Relaxed surfaces of V3GeC (Cmcm)

Miller indices refer to the conventional cell with roughly a = 3.1 Å, b = 10.0 Å, c = 7.7 Å. A slab's termination, or an adsorbate's site, needn't be the most stable one. Unless it was free, the lattice is the bulk crystal's, which may come from another functional.

A (130) slab (10 C, 10 Ge and 30 V atoms), relaxed in r2SCAN:
50
Lattice="6.7663 0 0 0 7.8194 0 0 0 24.5932" pbc="T T F"
Ge 1.936 5.865 7.174
C 4.737 0.049 7.729
C 4.737 3.86 7.729
Ge 0.85 1.955 7.817
V 6.684 4.324 7.79
V 4.455 5.865 7.827
V 6.684 7.405 7.79
V 2.809 0.39 8.081
V 2.809 3.519 8.081
V 5.14 1.955 8.232
Ge 6.528 5.865 9.631
V 2.267 5.865 9.74
V 4.577 4.271 9.87
V 4.577 7.458 9.87
C 2.592 0.009 10.034
C 2.592 3.901 10.034
V 0.621 0.402 10.19
V 0.621 3.508 10.19
V 2.964 1.955 10.302
Ge 5.482 1.955 10.636
Ge 4.494 5.865 11.817
V 2.501 4.283 12.022
V 0.244 5.865 12.043
V 2.501 7.446 12.022
C 0.548 0 12.297
C 0.548 3.91 12.297
V 5.361 0.373 12.571
V 0.852 1.955 12.55
V 5.361 3.537 12.571
Ge 3.368 1.955 12.776
Ge 2.38 5.865 13.957
V 4.898 5.865 14.291
V 0.475 4.311 14.404
V 0.475 7.418 14.404
C 5.27 3.918 14.559
C 5.27 7.811 14.559
V 3.285 0.361 14.723
V 3.285 3.549 14.723
V 5.595 1.955 14.854
Ge 1.333 1.955 14.962
V 2.721 5.865 16.361
V 5.053 4.3 16.512
V 5.053 7.429 16.512
V 1.178 0.414 16.804
V 3.407 1.955 16.767
V 1.178 3.496 16.804
Ge 0.246 5.865 16.776
C 3.125 3.959 16.864
C 3.125 7.77 16.864
Ge 5.925 1.955 17.419

A (130) slab (8 C, 8 Ge and 24 V atoms), relaxed in RPBE:
40
Lattice="6.8587 0 0 0 7.9106 0 0 0 22.444" pbc="T T F"
Ge 1.988 5.933 7.169
C 4.834 0.045 7.722
C 4.834 3.91 7.722
Ge 0.909 1.978 7.832
V 6.79 4.375 7.782
V 4.542 5.933 7.799
V 6.79 7.491 7.782
V 2.895 0.377 8.118
V 2.895 3.579 8.118
V 5.238 1.978 8.218
Ge 6.697 5.933 9.651
V 2.387 5.933 9.783
V 4.704 4.313 9.885
V 4.704 7.553 9.885
C 2.711 0.002 10.111
C 2.711 3.954 10.111
V 0.732 0.388 10.28
V 3.076 1.978 10.342
V 0.732 3.567 10.28
Ge 5.641 1.978 10.633
Ge 4.597 5.933 11.811
V 0.303 5.933 12.102
V 2.647 4.344 12.164
V 2.647 7.522 12.164
C 0.668 3.957 12.333
C 0.668 7.909 12.333
V 5.534 0.357 12.559
V 5.534 3.598 12.559
V 0.993 1.978 12.661
Ge 3.541 1.978 12.793
V 5 5.933 14.226
V 0.484 4.332 14.326
V 0.484 7.534 14.326
V 5.696 1.978 14.645
Ge 2.47 5.933 14.612
V 3.448 0.419 14.662
V 3.448 3.536 14.662
C 5.404 4.001 14.722
C 5.404 7.865 14.722
Ge 1.391 1.978 15.275

A (130) slab with N added as an adsorbate (8 C, 8 Ge, 1 N and 24 V atoms), relaxed in RPBE with the first 20 atoms held:
41
Lattice="6.8587 0 0 0 7.9106 0 0 0 22.444" pbc="T T F"
Ge 1.988 5.933 5.919
C 4.834 0.045 6.472
C 4.834 3.91 6.472
V 6.79 4.375 6.532
V 4.542 5.933 6.549
V 6.79 7.491 6.532
Ge 0.909 1.978 6.582
V 2.895 0.377 6.868
V 2.895 3.579 6.868
V 5.238 1.978 6.968
Ge 6.697 5.933 8.401
V 2.387 5.933 8.533
V 4.704 4.313 8.635
V 4.704 7.553 8.635
C 2.711 0.002 8.861
C 2.711 3.954 8.861
V 0.732 0.388 9.03
V 0.732 3.567 9.03
V 3.076 1.978 9.092
Ge 5.641 1.978 9.383
Ge 4.605 5.933 10.573
V 0.312 5.933 10.826
V 2.641 4.349 10.876
V 2.641 7.517 10.876
C 0.663 3.96 11.083
C 0.663 7.905 11.083
V 5.521 0.382 11.337
V 5.521 3.573 11.338
V 0.92 1.977 11.382
Ge 3.47 1.977 11.58
V 5.098 5.933 12.964
V 0.609 4.315 13.071
V 0.609 7.55 13.07
C 5.554 4.033 13.413
Ge 2.58 5.933 13.392
C 5.554 7.833 13.413
V 3.602 0.481 13.573
V 5.774 1.977 13.632
V 3.602 3.473 13.574
Ge 1.356 1.977 14.015
N 4.107 1.977 14.562

A (130) slab with N added as an adsorbate (8 C, 8 Ge, 1 N and 24 V atoms), relaxed in RPBE with the first 20 atoms held:
41
Lattice="6.8587 0 0 0 7.9106 0 0 0 22.444" pbc="T T F"
Ge 1.988 5.933 5.919
C 4.834 0.045 6.472
C 4.834 3.91 6.472
V 6.79 4.375 6.532
V 4.542 5.933 6.549
V 6.79 7.491 6.532
Ge 0.909 1.978 6.582
V 2.895 0.377 6.868
V 2.895 3.579 6.868
V 5.238 1.978 6.968
Ge 6.697 5.933 8.401
V 2.387 5.933 8.533
V 4.704 4.313 8.635
V 4.704 7.553 8.635
C 2.711 0.002 8.861
C 2.711 3.954 8.861
V 0.732 0.388 9.03
V 0.732 3.567 9.03
V 3.076 1.978 9.092
Ge 5.641 1.978 9.383
Ge 4.653 5.933 10.6
V 2.672 4.331 10.889
V 2.672 7.535 10.889
V 0.403 5.933 10.974
C 0.687 0.02 11.063
C 0.687 3.935 11.063
V 5.55 0.379 11.296
V 5.55 3.577 11.296
V 1.039 1.978 11.401
Ge 3.56 1.978 11.537
V 5.288 5.933 13.036
V 0.524 4.114 13.082
N 0.377 5.933 13.115
V 0.524 7.752 13.082
Ge 2.642 5.933 13.171
V 3.457 0.417 13.408
V 5.722 1.978 13.411
V 3.457 3.538 13.408
C 5.39 0.013 13.477
C 5.39 3.942 13.477
Ge 1.474 1.978 14.113
